Relaxed structures: Fm-3m PbTe(100) on Fm-3m PbF2(110)

6 cells of PbTe(100) on 5 of PbF2(110), with [01-3] along [1-11]; the film is strained by +1.2% and −4.5% in the plane and +0.3% along its normal. The learned potential PET-MAD placed the film on the substrate, for up to three pairs of terminations. DFT then relaxed up to 6 Å on each side of the interface, with the rest of the substrate held and the rest of the film rigid, and the same atoms of each slab alone.

The interface (90 F, 87 Pb and 42 Te atoms), relaxed in r2SCAN+rVV10:
219
Lattice="-8.335 5.8937 0 -4.1675 -11.7875 0 0 0 53.76" pbc="T T F"
Pb -8.353 -5.896 7.227
Pb -4.185 -5.896 7.227
Pb -8.353 -0.002 7.227
Pb -4.185 -0.002 7.227
Pb -0.018 -0.002 7.227
F -10.419 -7.29 7.269
F -6.251 -7.29 7.269
F -10.417 -4.505 7.29
F -6.249 -4.505 7.29
F -2.082 -4.505 7.29
F -10.419 -1.397 7.269
F -6.251 -1.397 7.269
F -2.084 -1.397 7.269
F -6.249 1.389 7.29
F -2.082 1.389 7.29
F -4.168 -10.387 9.131
Pb -6.255 -8.841 9.107
F -8.339 -7.297 9.126
F -4.171 -7.297 9.126
F -8.336 -4.494 9.131
F -4.168 -4.494 9.131
Pb -10.422 -2.947 9.107
Pb -6.255 -2.947 9.107
Pb -2.087 -2.947 9.107
F -8.339 -1.404 9.126
F -4.171 -1.404 9.126
F -8.336 1.4 9.131
F -4.168 1.4 9.131
Pb -6.255 2.947 9.107
F -8.339 4.49 9.126
F -10.416 -7.358 11.337
F -6.248 -7.358 11.337
F -10.419 -4.437 11.345
F -6.252 -4.437 11.345
F -2.084 -4.437 11.345
F -10.416 -1.464 11.337
F -6.248 -1.464 11.337
F -2.081 -1.464 11.337
F -6.252 1.457 11.345
F -2.084 1.457 11.345
Pb -8.34 -5.897 11.352
Pb -4.172 -5.897 11.352
Pb -8.34 -0.003 11.352
Pb -4.172 -0.003 11.352
Pb -0.005 -0.003 11.352
F -4.168 -10.314 13.409
Pb -6.251 -8.841 13.409
F -8.335 -7.367 13.409
F -4.168 -7.367 13.409
F -8.335 -4.42 13.409
F -4.168 -4.42 13.409
Pb -10.419 -2.947 13.409
Pb -6.251 -2.947 13.409
Pb -2.084 -2.947 13.409
F -8.335 -1.473 13.409
F -4.168 -1.473 13.409
F -8.335 1.473 13.409
F -4.168 1.473 13.409
Pb -6.251 2.947 13.409
F -8.335 4.42 13.409
F -6.251 -7.367 15.493
Pb -8.335 -5.894 15.493
Pb -4.168 -5.894 15.493
F -10.419 -4.42 15.493
F -6.251 -4.42 15.493
F -2.084 -4.42 15.493
F -10.419 -1.473 15.493
F -6.251 -1.473 15.493
F -2.084 -1.473 15.493
Pb -8.335 0 15.493
Pb -4.168 0 15.493
Pb 0 0 15.493
F -6.251 1.473 15.493
F -2.084 1.473 15.493
F -6.251 4.42 15.493
F -4.168 -10.314 17.577
Pb -6.251 -8.841 17.577
F -8.335 -7.367 17.577
F -4.168 -7.367 17.577
F -8.335 -4.42 17.577
F -4.168 -4.42 17.577
Pb -10.419 -2.947 17.577
Pb -6.251 -2.947 17.577
Pb -2.084 -2.947 17.577
F -8.335 -1.473 17.577
F -4.168 -1.473 17.577
F -8.335 1.473 17.577
F -4.168 1.473 17.577
Pb -6.251 2.947 17.577
F -8.335 4.42 17.577
F -10.401 -7.326 19.595
Pb -8.323 -5.896 19.625
Pb -4.179 -5.888 19.624
F -2.102 -4.456 19.609
F -10.39 -4.425 19.644
F -6.252 -4.424 19.648
F -6.256 -1.46 19.64
F -2.091 -1.441 19.603
Pb -8.335 0.003 19.619
Pb -4.168 0.004 19.625
F -6.247 1.453 19.612
F -2.088 1.46 19.622
Pb -8.334 5.892 19.613
F -6.236 -7.396 19.684
F -10.427 -1.478 19.651
F -8.353 1.463 21.748
F -8.327 4.393 21.697
F -4.116 -10.332 21.78
Pb -6.254 -8.867 21.832
F -8.305 -7.336 21.777
F -4.067 -7.283 21.836
F -4.223 -4.46 21.779
Pb -10.417 -2.947 21.798
Pb -2.083 -2.931 21.78
F -8.382 -1.398 21.835
F -4.236 -1.422 21.831
F -4.086 1.418 21.817
Pb -6.24 2.969 21.776
F -8.376 -4.503 21.855
Pb -6.25 -2.909 21.874
F -6.243 -7.173 23.507
F -2.07 -4.543 23.544
F -6.28 1.332 23.519
F -10.412 -7.227 23.582
F -2.042 -1.364 23.598
Pb -8.277 -5.888 23.716
Pb -4.196 -5.858 23.699
F -6.226 -4.498 23.661
Pb -8.334 0.057 23.713
Pb -8.329 5.87 23.693
F -6.257 -1.429 23.817
Pb -4.182 -0.018 23.763
F -10.43 -4.297 23.906
F -10.427 -1.577 23.868
F -2.059 1.456 23.93
Pb -10.636 -2.861 26.023
Te -5.587 -7.662 26.84
Te -7.74 -3.798 26.786
Te -3.516 -1.791 26.841
Te -5.617 2.086 26.81
Pb -2.328 1.213 26.891
Te -11.829 -5.705 26.977
Pb -6.559 -0.919 27
Te -9.828 0.094 26.96
Pb -8.678 3.056 26.959
Pb -8.674 -6.818 27.115
Pb -4.49 -4.707 27.09
Pb -5.492 -7.718 29.994
Pb -7.795 -3.77 29.987
Pb -3.479 -1.788 30.034
Te -2.477 1.153 30.046
Pb -5.583 2.079 29.985
Te -8.727 3.088 30.037
Te -8.719 -6.747 30.142
Pb -11.842 -5.718 30.118
Te -4.592 -4.732 30.128
Te -10.818 -2.803 30.103
Te -6.648 -0.853 30.086
Pb -9.787 0.107 30.08
Te -5.596 -7.708 33.375
Pb -8.721 -6.726 33.375
Te -11.847 -5.743 33.375
Pb -4.554 -4.761 33.375
Te -7.68 -3.779 33.375
Pb -10.805 -2.796 33.375
Te -3.512 -1.814 33.375
Pb -6.638 -0.832 33.375
Te -9.763 0.151 33.375
Pb -2.47 1.133 33.375
Te -5.596 2.115 33.375
Pb -8.721 3.097 33.375
Pb -5.596 -7.708 36.637
Te -8.721 -6.726 36.637
Pb -11.847 -5.743 36.637
Te -4.554 -4.761 36.637
Pb -7.68 -3.779 36.637
Te -10.805 -2.796 36.637
Pb -3.512 -1.814 36.637
Te -6.638 -0.832 36.637
Pb -9.763 0.151 36.637
Te -2.47 1.133 36.637
Pb -5.596 2.115 36.637
Te -8.721 3.097 36.637
Te -5.596 -7.708 39.9
Pb -8.721 -6.726 39.9
Te -11.847 -5.743 39.9
Pb -4.554 -4.761 39.9
Te -7.68 -3.779 39.9
Pb -10.805 -2.796 39.9
Te -3.512 -1.814 39.9
Pb -6.638 -0.832 39.9
Te -9.763 0.151 39.9
Pb -2.47 1.133 39.9
Te -5.596 2.115 39.9
Pb -8.721 3.097 39.9
Te -8.723 -6.727 43.172
Te -4.555 -4.762 43.172
Te -10.807 -2.798 43.172
Te -6.639 -0.833 43.172
Te -2.472 1.132 43.172
Te -8.723 3.096 43.172
Pb -5.589 -7.711 43.294
Pb -11.84 -5.746 43.294
Pb -7.673 -3.781 43.294
Pb -3.505 -1.817 43.294
Pb -9.757 0.148 43.294
Pb -5.589 2.112 43.294
Pb -8.715 -6.724 46.254
Pb -4.548 -4.76 46.254
Pb -10.799 -2.795 46.254
Pb -6.631 -0.83 46.254
Pb -2.464 1.134 46.254
Pb -8.715 3.099 46.254
Te -5.592 -7.708 46.444
Te -11.843 -5.744 46.444
Te -7.675 -3.779 46.444
Te -3.508 -1.814 46.444
Te -9.759 0.15 46.444
Te -5.592 2.115 46.444

The strained slab of Fm-3m PbTe(100) alone (42 Pb and 42 Te atoms), relaxed in r2SCAN+rVV10:
84
Lattice="-8.335 5.8937 0 -4.1675 -11.7875 0 0 0 33.6" pbc="T T F"
Te -5.608 -7.702 7
Te -11.859 -5.737 7
Te -7.69 -3.775 6.999
Te -3.524 -1.808 7.001
Te -9.775 0.156 7
Te -5.607 2.121 7
Pb -8.651 -6.739 7.18
Pb -4.482 -4.775 7.182
Pb -10.734 -2.81 7.181
Pb -6.567 -0.846 7.181
Pb -2.399 1.119 7.181
Pb -8.65 3.083 7.181
Pb -5.583 -7.7 10.145
Pb -11.835 -5.737 10.145
Pb -7.667 -3.772 10.145
Pb -3.5 -1.807 10.146
Pb -9.752 0.156 10.146
Pb -5.583 2.121 10.145
Te -8.717 -6.717 10.262
Te -4.549 -4.752 10.263
Te -10.801 -2.788 10.263
Te -6.633 -0.823 10.263
Te -2.465 1.142 10.263
Te -8.718 3.105 10.262
Te -5.579 -7.704 13.532
Pb -8.705 -6.721 13.532
Te -11.83 -5.739 13.532
Pb -4.537 -4.757 13.532
Te -7.663 -3.774 13.532
Pb -10.789 -2.792 13.532
Te -3.495 -1.81 13.532
Pb -6.621 -0.827 13.532
Te -9.747 0.155 13.532
Pb -2.454 1.137 13.532
Te -5.579 2.119 13.532
Pb -8.705 3.102 13.532
Pb -5.579 -7.704 16.794
Te -8.705 -6.721 16.794
Pb -11.83 -5.739 16.794
Te -4.537 -4.757 16.794
Pb -7.663 -3.774 16.794
Te -10.789 -2.792 16.794
Pb -3.495 -1.81 16.794
Te -6.621 -0.827 16.794
Pb -9.747 0.155 16.794
Te -2.454 1.137 16.794
Pb -5.579 2.119 16.794
Te -8.705 3.102 16.794
Te -5.579 -7.704 20.057
Pb -8.705 -6.721 20.057
Te -11.83 -5.739 20.057
Pb -4.537 -4.757 20.057
Te -7.663 -3.774 20.057
Pb -10.789 -2.792 20.057
Te -3.495 -1.81 20.057
Pb -6.621 -0.827 20.057
Te -9.747 0.155 20.057
Pb -2.454 1.137 20.057
Te -5.579 2.119 20.057
Pb -8.705 3.102 20.057
Te -8.706 -6.722 23.329
Te -4.539 -4.758 23.329
Te -10.79 -2.793 23.329
Te -6.622 -0.829 23.329
Te -2.455 1.136 23.329
Te -8.706 3.1 23.329
Pb -5.572 -7.706 23.451
Pb -11.824 -5.742 23.451
Pb -7.656 -3.777 23.451
Pb -3.489 -1.813 23.451
Pb -9.74 0.152 23.451
Pb -5.572 2.117 23.451
Pb -8.698 -6.72 26.411
Pb -4.531 -4.755 26.411
Pb -10.782 -2.791 26.411
Pb -6.615 -0.826 26.411
Pb -2.447 1.138 26.411
Pb -8.698 3.103 26.411
Te -5.575 -7.704 26.601
Te -11.826 -5.739 26.601
Te -7.659 -3.775 26.601
Te -3.491 -1.81 26.601
Te -9.742 0.155 26.601
Te -5.575 2.119 26.601
